Relaxed crystal structures

Y2Cu15 (R-3m), relaxed in r2SCAN:
{"group": "R-3m", "cell": {"a": 4.975, "c": 32.271}, "sites": [["Y", "6c", 0, 0, 0.0611], ["Cu", "9e", 0.5, 0, 0], ["Cu", "6c", 0, 0, 0.3965], ["Cu", "6c", 0, 0, 0.2699], ["Cu", "18h", 0.4975, 0.5025, 0.1269], ["Cu", "6c", 0, 0, 0.1465]]}

YCu8 (R-3m), relaxed in r2SCAN:
{"group": "R-3m", "cell": {"a": 4.999, "c": 50.272}, "sites": [["Y", "3a", 0, 0, 0], ["Y", "6c", 0, 0, 0.0757], ["Cu", "6c", 0, 0, 0.3333], ["Cu", "18h", 0.4998, 0.5002, 0.0405], ["Cu", "6c", 0, 0, 0.4153], ["Cu", "6c", 0, 0, 0.2515], ["Cu", "18h", 0.5002, 0.4998, 0.1232], ["Cu", "6c", 0, 0, 0.1287], ["Cu", "3b", 0, 0, 0.5], ["Cu", "9d", 0.5, 0, 0.5]]}

Y4Cu33 (P-3m1), relaxed in r2SCAN:
{"group": "P-3m1", "cell": {"a": 5.01, "c": 22.816}, "sites": [["Y", "2c", 0, 0, 0.0866], ["Y", "2c", 0, 0, 0.2556], ["Cu", "3e", 0.5, 0, 0], ["Cu", "2d", "1/3", "2/3", 0.0889], ["Cu", "2d", "1/3", "2/3", 0.9111], ["Cu", "6i", 0.4999, 0.5001, 0.1776], ["Cu", "2d", "1/3", "2/3", 0.2682], ["Cu", "2d", "1/3", "2/3", 0.732], ["Cu", "6i", 0.5006, 0.4994, 0.3584], ["Cu", "2c", 0, 0, 0.3732], ["Cu", "2d", "1/3", "2/3", 0.4503], ["Cu", "6i", 0.8297, 0.1703, 0.4561]]}

YCu8 (R-3m), relaxed in r2SCAN:
{"group": "R-3m", "cell": {"a": 5.015, "c": 117.054}, "sites": [["Y", "3a", 0, 0, 0], ["Y", "6c", 0, 0, 0.0342], ["Y", "6c", 0, 0, 0.0682], ["Y", "6c", 0, 0, 0.1012], ["Cu", "6c", 0, 0, 0.3333], ["Cu", "6c", 0, 0, 0.3678], ["Cu", "6c", 0, 0, 0.2989], ["Cu", "6c", 0, 0, 0.4022], ["Cu", "6c", 0, 0, 0.2644], ["Cu", "6c", 0, 0, 0.4371], ["Cu", "6c", 0, 0, 0.2296], ["Cu", "18h", 0.5, 0.5, 0.0172], ["Cu", "18h", 0.5001, 0.4999, 0.0516], ["Cu", "18h", 0.4999, 0.5001, 0.0861], ["Cu", "18h", 0.5004, 0.4996, 0.1214], ["Cu", "6c", 0, 0, 0.1241], ["Cu", "6c", 0, 0, 0.4728], ["Cu", "18h", 0.4971, 0.5029, 0.4736], ["Cu", "6c", 0, 0, 0.1753], ["Cu", "18h", 0.4992, 0.5008, 0.1756]]}

YCu8 (Immm), relaxed in r2SCAN:
{"group": "Immm", "cell": {"a": 24.457, "b": 8.455, "c": 8.232}, "sites": [["Y", "4f", 0.1007, 0.5, 0], ["Y", "4e", 0.1995, 0, 0], ["Y", "4e", 0.3966, 0, 0], ["Y", "2c", 0.5, 0.5, 0], ["Cu", "4i", 0, 0, 0.1451], ["Cu", "8m", 0.1996, 0, 0.3546], ["Cu", "4g", 0, 0.3028, 0], ["Cu", "8n", 0.087, 0.1503, 0], ["Cu", "8n", 0.2112, 0.3559, 0], ["Cu", "8n", 0.3009, 0.2084, 0], ["Cu", "8n", 0.3894, 0.348, 0], ["Cu", "4h", 0, 0.3454, 0.5], ["Cu", "4j", 0.5, 0, 0.263], ["Cu", "8m", 0.1003, 0, 0.2498], ["Cu", "8m", 0.3001, 0, 0.2306], ["Cu", "16o", 0.0507, 0.2505, 0.2622], ["Cu", "16o", 0.15, 0.2514, 0.2304], ["Cu", "8k", 0.25, 0.25, 0.25]]}
